Relaxed point defects in GaAlSb2 (R3m)

Each is one defect in a periodic cell, named by the atoms that it adds and removes. Nearby atoms may have rearranged, and its site needn't be the most stable one. Unless it was free, the lattice is the bulk crystal's, which may come from another functional.

One interstitial Sb atom (Al12Ga12Sb25, charge +3), relaxed in r2SCAN:
49
Lattice="-8.7079 2.5137 -7.1056 -2.177 -8.7981 -7.1056 -10.8848 1.2569 7.1056" pbc="T T T"
Sb -10.861 -6.265 -11.603
Al -10.892 -3.735 -10.735
Sb -10.904 -3.956 -8.069
Sb -4.347 -7.452 -8.044
Sb -15.208 -3.793 -8.013
Sb -6.522 -3.766 -8.026
Sb -8.629 -0.05 -8.042
Ga -10.905 -1.521 -7.185
Ga -13.097 -5.053 -7.072
Ga -17.344 -5.04 -7.1
Ga -8.653 -4.995 -7.107
Ga -15.321 -1.306 -7.076
Sb -10.874 1.269 -6.425
Sb -17.414 -5.016 -4.464
Sb -8.699 -5.017 -4.488
Sb -4.357 -4.999 -4.451
Sb -19.583 -1.257 -4.461
Sb -15.26 -1.262 -4.453
Sb -13.054 -5.016 -4.443
Sb -10.889 -1.302 -4.441
Sb -6.51 -1.268 -4.444
Sb -13.109 2.544 -4.45
Al -15.242 -6.294 -3.634
Al -10.866 -6.269 -3.623
Al -6.522 -6.236 -3.574
Al -17.421 -2.514 -3.58
Al -13.111 -2.52 -3.571
Al -8.666 -2.523 -3.572
Al -4.319 -2.491 -3.602
Al -15.272 1.229 -3.57
Al -6.509 1.24 -3.631
Al -10.896 1.262 -3.458
Sb -10.694 -6.175 -0.965
Sb -6.705 1.335 -0.967
Sb -4.436 -2.562 -0.927
Sb -13.043 -2.517 -0.912
Sb -8.711 -2.479 -0.905
Sb -15.232 1.274 -0.907
Sb -10.925 1.236 -0.821
Ga -12.815 -7.409 -0.142
Ga -4.594 0.116 -0.095
Ga -15.221 -3.686 0.025
Ga -10.863 -3.702 0.008
Ga -17.327 -0.031 0.032
Ga -13.108 -0.028 -0.015
Ga -8.75 -0.018 0.032
Sb -13.059 0.005 2.624
Sb -8.7 0.007 2.661
Al -10.898 -1.249 3.474

One interstitial Sb atom (Al12Ga12Sb25, charge -4, atomic moments summing to 0.4 μB), relaxed in r2SCAN:
49
Lattice="-8.7079 2.5137 -7.1056 -2.177 -8.7981 -7.1056 -10.8848 1.2569 7.1056" pbc="T T T"
Sb -10.88 -6.27 -11.587
Al -10.936 -3.752 -10.695
Sb -8.665 0.043 -8.068
Sb -4.31 -7.408 -8.03
Sb -15.294 -3.958 -7.99
Sb -10.991 -3.774 -8.03
Sb -6.702 -3.762 -7.955
Ga -17.455 -5.244 -7.223
Ga -10.811 -1.246 -7.192
Ga -13.081 -5.122 -7.147
Ga -8.825 -5.036 -7.124
Ga -4.509 -4.897 -7.099
Ga -16.113 -1.856 -6.65
Sb -10.798 -1.286 -4.577
Sb -6.483 -1.178 -4.615
Sb -17.383 -4.992 -4.537
Sb -13.014 -5.015 -4.477
Sb -8.733 -5.013 -4.461
Sb -13.006 2.54 -4.519
Sb -4.405 -4.966 -4.429
Sb -19.603 -1.259 -4.372
Sb -15.118 -1.358 -4.292
Al -4.262 -2.379 -3.685
Al -15.177 1.232 -3.658
Al -10.872 -6.329 -3.551
Al -15.207 -6.245 -3.61
Al -10.852 1.22 -3.59
Al -6.47 1.306 -3.608
Al -6.556 -6.266 -3.539
Al -17.404 -2.49 -3.496
Al -8.564 -2.526 -3.493
Al -12.877 -2.548 -3.411
Sb -10.147 -2.316 -1.32
Sb -6.927 -2.457 -1.24
Sb -4.079 -2.336 -1.047
Sb -15.13 1.106 -1.01
Sb -10.889 -6.358 -0.88
Sb -10.705 1.187 -0.919
Sb -6.49 1.302 -0.949
Sb -13.086 -2.694 -0.765
Ga -12.919 -0.1 -0.182
Ga -8.487 -0.38 -0.124
Ga -17.355 0.051 -0.147
Ga -4.248 0.117 -0.089
Ga -13.088 -7.522 -0.03
Ga -9.821 -4.257 0.363
Sb -12.968 0.068 2.49
Sb -8.641 -0.029 2.588
Al -10.84 -1.21 3.475
